Relaxed structures: Fm-3m CrN(100) on Imma Zn2SnO4(001) [spinel (100)]

2 cells of CrN(100) on 1 of Zn2SnO4(001), with [01-1] along [100]; the film is strained by +4.4% and +3.8% in the plane and −4.5% along its normal. The learned potential PET-MAD placed the film on the substrate, for up to three pairs of terminations. DFT then relaxed up to 6 Å on each side of the interface, with the rest of the substrate held and the rest of the film rigid, and the same atoms of each slab alone.

The interface (44 Cr, 44 N, 48 O, 12 Sn and 24 Zn atoms), relaxed in r2SCAN+rVV10:
172
Lattice="5.9844 0 0 0 6.236 0 0 0 60.48" pbc="T T F"
O 1.336 4.676 7.446
O 4.644 4.676 7.443
O 1.316 1.557 7.509
O 4.663 1.557 7.508
Sn 5.982 3.121 7.655
Sn 5.983 6.23 7.655
Zn 2.992 4.674 8.623
Zn 4.455 1.558 9.65
O 5.979 0.104 9.662
Zn 1.52 1.557 9.655
O 5.981 3.012 9.662
O 2.989 0.082 9.776
O 2.988 3.032 9.777
Zn -0.001 4.676 10.688
O 1.601 1.558 11.822
O 4.383 1.558 11.823
Sn 2.993 3.117 11.827
Sn 2.992 6.235 11.827
O 1.602 4.675 11.868
O 4.38 4.677 11.868
Zn 0 1.559 13.051
O 2.992 3.224 13.867
O 2.992 6.13 13.867
Zn 1.496 4.677 13.994
Zn 4.488 4.677 13.994
O 0 3.224 14.121
O 0 6.13 14.121
Zn 2.992 1.559 14.937
Sn 0 0 16.159
O 1.399 1.559 16.165
O 4.585 1.559 16.165
Sn 0 3.118 16.159
O 1.399 4.677 16.153
O 4.585 4.677 16.153
Zn 2.992 4.677 17.381
O 0 0.106 18.197
O 0 3.013 18.197
Zn 1.496 1.559 18.324
Zn 4.488 1.559 18.324
O 2.992 0.106 18.451
O 2.992 3.013 18.451
Zn 0 4.677 19.267
Sn 2.992 0 20.489
O 1.593 1.559 20.483
O 4.391 1.559 20.483
Sn 2.992 3.118 20.489
O 1.593 4.677 20.495
O 4.391 4.677 20.495
Zn 0 1.559 21.711
O 2.992 3.224 22.527
O 2.992 6.13 22.527
Zn 1.496 4.677 22.654
Zn 4.488 4.677 22.654
O 0 3.224 22.781
O 0 6.13 22.781
Zn 2.992 1.559 23.597
Sn 0 0 24.819
O 1.399 1.559 24.824
O 4.585 1.559 24.824
Sn 0 3.118 24.819
O 1.399 4.677 24.813
O 4.585 4.677 24.813
Zn 2.992 4.677 26.041
O 5.982 0.102 26.861
O 5.983 3.016 26.861
Zn 1.478 1.559 26.995
Zn 4.504 1.559 26.996
O 2.992 0.107 27.08
O 2.992 3.011 27.08
Zn 5.98 4.677 27.937
Sn 2.989 3.123 29.1
Sn 2.989 6.231 29.1
O 1.634 1.559 29.17
O 4.343 1.559 29.176
O 1.6 4.677 29.166
O 4.377 4.677 29.171
Zn 1.351 1.559 31.223
Zn 4.618 1.559 31.233
O 2.981 3.147 31.183
O 2.981 6.208 31.183
Zn 1.37 4.677 31.269
Zn 4.601 4.677 31.277
O 5.976 3.125 31.356
O 5.976 6.229 31.356
Cr 2.999 0.002 33.33
N 1.492 1.559 33.318
N 4.464 1.559 33.319
Cr 2.999 3.117 33.33
N 1.491 4.677 33.337
N 4.464 4.677 33.339
Cr 0.018 0.002 33.357
Cr 0.018 3.116 33.357
N 2.878 0.002 35.336
N 2.878 3.116 35.336
N 5.871 0.002 35.37
Cr 1.398 1.559 35.361
Cr 4.388 1.559 35.362
N 5.871 3.117 35.37
Cr 1.4 4.677 35.365
Cr 4.391 4.677 35.367
Cr 2.79 0.001 37.402
Cr 5.782 0.001 37.401
N 1.296 1.559 37.402
N 4.282 1.559 37.401
Cr 2.79 3.118 37.402
Cr 5.782 3.118 37.401
N 1.296 4.677 37.406
N 4.282 4.677 37.404
N 2.7 0 39.442
N 5.692 0 39.442
Cr 1.204 1.559 39.442
Cr 4.196 1.559 39.442
N 2.7 3.118 39.442
N 5.692 3.118 39.442
Cr 1.204 4.677 39.442
Cr 4.196 4.677 39.442
Cr 2.591 0 41.421
Cr 5.583 0 41.421
N 1.095 1.559 41.421
N 4.087 1.559 41.421
Cr 2.591 3.118 41.421
Cr 5.583 3.118 41.421
N 1.095 4.677 41.421
N 4.087 4.677 41.421
N 2.483 0 43.399
N 5.475 0 43.399
Cr 0.987 1.559 43.399
Cr 3.979 1.559 43.399
N 2.483 3.118 43.399
N 5.475 3.118 43.399
Cr 0.987 4.677 43.399
Cr 3.979 4.677 43.399
Cr 2.374 0 45.377
Cr 5.367 0 45.377
N 0.878 1.559 45.377
N 3.871 1.559 45.377
Cr 2.374 3.118 45.377
Cr 5.367 3.118 45.377
N 0.878 4.677 45.377
N 3.871 4.677 45.377
N 2.266 0 47.356
N 5.258 0 47.356
Cr 0.77 1.559 47.356
Cr 3.762 1.559 47.356
N 2.266 3.118 47.356
N 5.258 3.118 47.356
Cr 0.77 4.677 47.356
Cr 3.762 4.677 47.356
Cr 2.158 0 49.334
Cr 5.15 0 49.334
N 0.662 1.559 49.334
N 3.654 1.559 49.334
Cr 2.158 3.118 49.334
Cr 5.15 3.118 49.334
N 0.662 4.677 49.334
N 3.654 4.677 49.334
N 2.049 0 51.313
N 5.042 0 51.313
Cr 0.553 1.559 51.313
Cr 3.546 1.559 51.313
N 2.049 3.118 51.313
N 5.042 3.118 51.313
Cr 0.553 4.677 51.313
Cr 3.546 4.677 51.313
Cr 1.941 0 53.291
Cr 4.933 0 53.291
N 0.445 1.559 53.291
N 3.437 1.559 53.291
Cr 1.941 3.118 53.291
Cr 4.933 3.118 53.291
N 0.445 4.677 53.291
N 3.437 4.677 53.291

The strained slab of Fm-3m CrN(100) alone (44 Cr and 44 N atoms), relaxed in r2SCAN+rVV10:
88
Lattice="5.9844 0 0 0 6.236 0 0 0 33.6" pbc="T T F"
N 1.426 1.565 6.742
N 4.418 1.56 6.742
N 1.426 4.683 6.742
N 4.418 4.678 6.742
Cr 0.043 0.007 6.795
Cr 0.043 3.125 6.795
Cr 3.035 3.117 6.795
Cr 3.035 6.235 6.795
N 2.828 0.003 8.733
N 5.82 0.004 8.733
N 2.828 3.121 8.733
N 5.82 3.122 8.733
Cr 1.419 1.564 8.764
Cr 4.411 1.561 8.764
Cr 1.419 4.682 8.764
Cr 4.411 4.679 8.764
Cr 2.793 0.003 10.811
Cr 5.785 0.004 10.811
N 1.269 1.562 10.807
N 4.262 1.562 10.807
Cr 2.793 3.121 10.811
Cr 5.785 3.122 10.811
N 1.269 4.68 10.807
N 4.262 4.68 10.807
N 2.687 0.003 12.843
N 5.679 0.003 12.843
Cr 1.191 1.562 12.843
Cr 4.183 1.562 12.843
N 2.687 3.121 12.843
N 5.679 3.121 12.843
Cr 1.191 4.68 12.843
Cr 4.183 4.68 12.843
Cr 2.579 0.003 14.822
Cr 5.571 0.003 14.822
N 1.083 1.562 14.822
N 4.075 1.562 14.822
Cr 2.579 3.121 14.822
Cr 5.571 3.121 14.822
N 1.083 4.68 14.822
N 4.075 4.68 14.822
N 2.47 0.003 16.8
N 5.463 0.003 16.8
Cr 0.974 1.562 16.8
Cr 3.966 1.562 16.8
N 2.47 3.121 16.8
N 5.463 3.121 16.8
Cr 0.974 4.68 16.8
Cr 3.966 4.68 16.8
Cr 2.362 0.003 18.778
Cr 5.354 0.003 18.778
N 0.866 1.562 18.778
N 3.858 1.562 18.778
Cr 2.362 3.121 18.778
Cr 5.354 3.121 18.778
N 0.866 4.68 18.778
N 3.858 4.68 18.778
N 2.254 0.003 20.757
N 5.246 0.003 20.757
Cr 0.757 1.562 20.757
Cr 3.75 1.562 20.757
N 2.254 3.121 20.757
N 5.246 3.121 20.757
Cr 0.757 4.68 20.757
Cr 3.75 4.68 20.757
Cr 2.145 0.003 22.735
Cr 5.137 0.003 22.735
N 0.649 1.562 22.735
N 3.641 1.562 22.735
Cr 2.145 3.121 22.735
Cr 5.137 3.121 22.735
N 0.649 4.68 22.735
N 3.641 4.68 22.735
N 2.037 0.003 24.714
N 5.029 0.003 24.714
Cr 0.541 1.562 24.714
Cr 3.533 1.562 24.714
N 2.037 3.121 24.714
N 5.029 3.121 24.714
Cr 0.541 4.68 24.714
Cr 3.533 4.68 24.714
Cr 1.928 0.003 26.692
Cr 4.921 0.003 26.692
N 0.432 1.562 26.692
N 3.425 1.562 26.692
Cr 1.928 3.121 26.692
Cr 4.921 3.121 26.692
N 0.432 4.68 26.692
N 3.425 4.68 26.692

The interface (44 Cr, 44 N, 48 O, 12 Sn and 24 Zn atoms), relaxed in r2SCAN+rVV10:
172
Lattice="5.9844 0 0 0 6.236 0 0 0 60.48" pbc="T T F"
Zn 2.978 4.676 7.258
O 5.98 0.123 7.508
O 5.983 2.992 7.508
Zn 4.669 1.558 7.644
O 2.989 0.202 7.697
Zn 1.309 1.557 7.65
O 2.989 2.913 7.696
Zn 5.981 4.676 8.373
O 1.63 4.675 9.733
O 4.353 4.677 9.736
Sn 2.992 0.018 9.807
O 1.607 1.558 9.809
O 4.376 1.558 9.81
Sn 2.992 3.098 9.806
Zn 0.001 1.558 11.008
O 2.992 3.232 11.84
O 2.992 6.123 11.84
Zn 1.496 4.677 11.934
Zn 4.488 4.677 11.934
O 0 3.224 12.061
O 0 6.13 12.061
Zn 2.992 1.559 12.877
Sn 0 0 14.099
O 1.399 1.559 14.105
O 4.585 1.559 14.105
Sn 0 3.118 14.099
O 1.399 4.677 14.093
O 4.585 4.677 14.093
Zn 2.992 4.677 15.321
O 0 0.106 16.137
O 0 3.013 16.137
Zn 1.496 1.559 16.264
Zn 4.488 1.559 16.264
O 2.992 0.106 16.391
O 2.992 3.013 16.391
Zn 0 4.677 17.207
Sn 2.992 0 18.429
O 1.593 1.559 18.423
O 4.391 1.559 18.423
Sn 2.992 3.118 18.429
O 1.593 4.677 18.434
O 4.391 4.677 18.434
Zn 0 1.559 19.651
O 2.992 3.224 20.467
O 2.992 6.13 20.467
Zn 1.496 4.677 20.594
Zn 4.488 4.677 20.594
O 0 3.224 20.721
O 0 6.13 20.721
Zn 2.992 1.559 21.537
Sn 0 0 22.759
O 1.399 1.559 22.764
O 4.585 1.559 22.764
Sn 0 3.118 22.759
O 1.399 4.677 22.753
O 4.585 4.677 22.753
Zn 2.992 4.677 23.98
O 0 0.106 24.797
O 0 3.013 24.797
Zn 1.496 1.559 24.923
Zn 4.488 1.559 24.923
O 2.992 0.106 25.05
O 2.992 3.013 25.05
Zn 0 4.677 25.866
O 1.6 1.56 27.065
O 4.383 1.559 27.066
Sn 2.991 3.121 27.081
O 1.597 4.677 27.094
O 4.387 4.678 27.094
Sn 2.991 6.234 27.081
Zn 5.984 1.56 28.255
O 2.99 3.219 29.116
O 2.992 6.138 29.116
O 0.003 3.22 29.332
Zn 1.519 4.679 29.263
Zn 4.466 4.678 29.258
O 0.001 6.136 29.332
Zn 2.985 1.56 30.195
Sn 5.982 0.008 31.348
Sn 5.982 3.112 31.348
O 1.413 1.562 31.437
O 4.565 1.562 31.419
O 1.375 4.679 31.421
O 4.6 4.679 31.402
N 5.966 0.033 33.447
N 5.968 3.124 33.448
Cr 1.611 1.552 33.522
Cr 4.376 1.553 33.5
Cr 1.611 4.668 33.493
Cr 4.372 4.671 33.469
N 2.985 0.003 33.552
N 2.985 3.119 33.552
Cr 5.894 0.002 35.514
N 1.386 1.562 35.508
N 4.376 1.563 35.513
Cr 2.893 3.118 35.539
Cr 5.895 3.122 35.514
N 1.386 4.68 35.498
N 4.377 4.681 35.503
Cr 2.893 6.23 35.539
N 5.778 0.001 37.54
N 5.778 3.121 37.541
N 2.784 0.001 37.583
Cr 1.299 1.56 37.564
Cr 4.286 1.56 37.556
N 2.784 3.12 37.583
Cr 1.297 4.678 37.562
Cr 4.284 4.678 37.553
Cr 2.7 0.001 39.601
Cr 5.692 0.001 39.601
N 1.203 1.56 39.601
N 4.196 1.56 39.601
Cr 2.7 3.119 39.601
Cr 5.692 3.119 39.601
N 1.203 4.678 39.601
N 4.196 4.678 39.601
N 2.591 0.001 41.58
N 5.583 0.001 41.58
Cr 1.095 1.56 41.58
Cr 4.087 1.56 41.58
N 2.591 3.119 41.58
N 5.583 3.119 41.58
Cr 1.095 4.678 41.58
Cr 4.087 4.678 41.58
Cr 2.483 0.001 43.558
Cr 5.475 0.001 43.558
N 0.987 1.56 43.558
N 3.979 1.56 43.558
Cr 2.483 3.119 43.558
Cr 5.475 3.119 43.558
N 0.987 4.678 43.558
N 3.979 4.678 43.558
N 2.374 0.001 45.537
N 5.367 0.001 45.537
Cr 0.878 1.56 45.537
Cr 3.871 1.56 45.537
N 2.374 3.119 45.537
N 5.367 3.119 45.537
Cr 0.878 4.678 45.537
Cr 3.871 4.678 45.537
Cr 2.266 0.001 47.515
Cr 5.258 0.001 47.515
N 0.77 1.56 47.515
N 3.762 1.56 47.515
Cr 2.266 3.119 47.515
Cr 5.258 3.119 47.515
N 0.77 4.678 47.515
N 3.762 4.678 47.515
N 2.158 0.001 49.493
N 5.15 0.001 49.493
Cr 0.662 1.56 49.493
Cr 3.654 1.56 49.493
N 2.158 3.119 49.493
N 5.15 3.119 49.493
Cr 0.662 4.678 49.493
Cr 3.654 4.678 49.493
Cr 2.049 0.001 51.472
Cr 5.042 0.001 51.472
N 0.553 1.56 51.472
N 3.546 1.56 51.472
Cr 2.049 3.119 51.472
Cr 5.042 3.119 51.472
N 0.553 4.678 51.472
N 3.546 4.678 51.472
N 1.941 0.001 53.45
N 4.933 0.001 53.45
Cr 0.445 1.56 53.45
Cr 3.437 1.56 53.45
N 1.941 3.119 53.45
N 4.933 3.119 53.45
Cr 0.445 4.678 53.45
Cr 3.437 4.678 53.45
